Relaxed crystal structures

RbAsF6 (R-3), relaxed in HSE06:
{"group": "R-3", "cell": {"a": 7.697, "c": 7.681}, "sites": [["Rb", "3a", 0, 0, 0], ["As", "3b", 0, 0, 0.5], ["F", "18f", 0.0958, 0.211, 0.6317]]}

SrSiF6 (R-3m), relaxed in HSE06:
{"group": "R-3m", "cell": {"a": 7.034, "c": 6.679}, "sites": [["Sr", "3a", 0, 0, 0], ["Si", "3b", 0, 0, 0.5], ["F", "18h", 0.1116, 0.8884, 0.6501]]}

BeSiF6 (R-3), relaxed in HSE06:
{"group": "R-3", "cell": {"a": 4.696, "c": 11.89}, "sites": [["Si", "3a", 0, 0, 0], ["Be", "3b", 0, 0, 0.5], ["F", "18f", 0.084, 0.3264, 0.0818]]}

LaAlF6 (R-3m), relaxed in HSE06:
{"group": "R-3m", "cell": {"a": 6.938, "c": 6.676}, "sites": [["La", "3a", 0, 0, 0], ["Al", "3b", 0, 0, 0.5], ["F", "18h", 0.1179, 0.8821, 0.6652]]}

AcAlF6 (R-3m), relaxed in HSE06:
{"group": "R-3m", "cell": {"a": 7.075, "c": 6.808}, "sites": [["Ac", "3a", 0, 0, 0], ["Al", "3b", 0, 0, 0.5], ["F", "18h", 0.1164, 0.8836, 0.6616]]}

MgSiF6 (P312), relaxed in HSE06:
{"group": "P312", "cell": {"a": 4.689, "c": 4.386}, "sites": [["Si", "1a", 0, 0, 0], ["Mg", "1d", "1/3", "2/3", 0.5], ["F", "6l", 0.0129, 0.2996, 0.2249]]}

RaSiF6 (R-3m), relaxed in HSE06:
{"group": "R-3m", "cell": {"a": 7.374, "c": 7.198}, "sites": [["Ra", "3a", 0, 0, 0], ["Si", "3b", 0, 0, 0.5], ["F", "18h", 0.1073, 0.8927, 0.6383]]}

BeSiF6 (Imm2), relaxed in HSE06:
{"group": "Imm2", "cell": {"a": 4.991, "b": 5.99, "c": 6.138}, "sites": [["Be", "2a", 0, 0, 0], ["Si", "2b", 0, 0.5, 0.1425], ["F", "4d", 0, 0.21, 0.152], ["F", "4c", 0.2647, 0, 0.8581], ["F", "4c", 0.26, 0, 0.4711]]}

MgSiF6 (I4/m), relaxed in HSE06:
{"group": "I4/m", "cell": {"a": 5.147, "c": 7.335}, "sites": [["Si", "2a", 0, 0, 0], ["Mg", "2b", 0, 0, 0.5], ["F", "4e", 0, 0, 0.2298], ["F", "8h", 0.2619, 0.1968, 0]]}

MgSiF6 (P312), relaxed in HSE06:
{"group": "P312", "cell": {"a": 5.026, "c": 5.983}, "sites": [["Si", "1a", 0, 0, 0], ["Mg", "1c", "1/3", "2/3", 0], ["F", "6l", 0.0197, 0.2875, 0.1601]]}
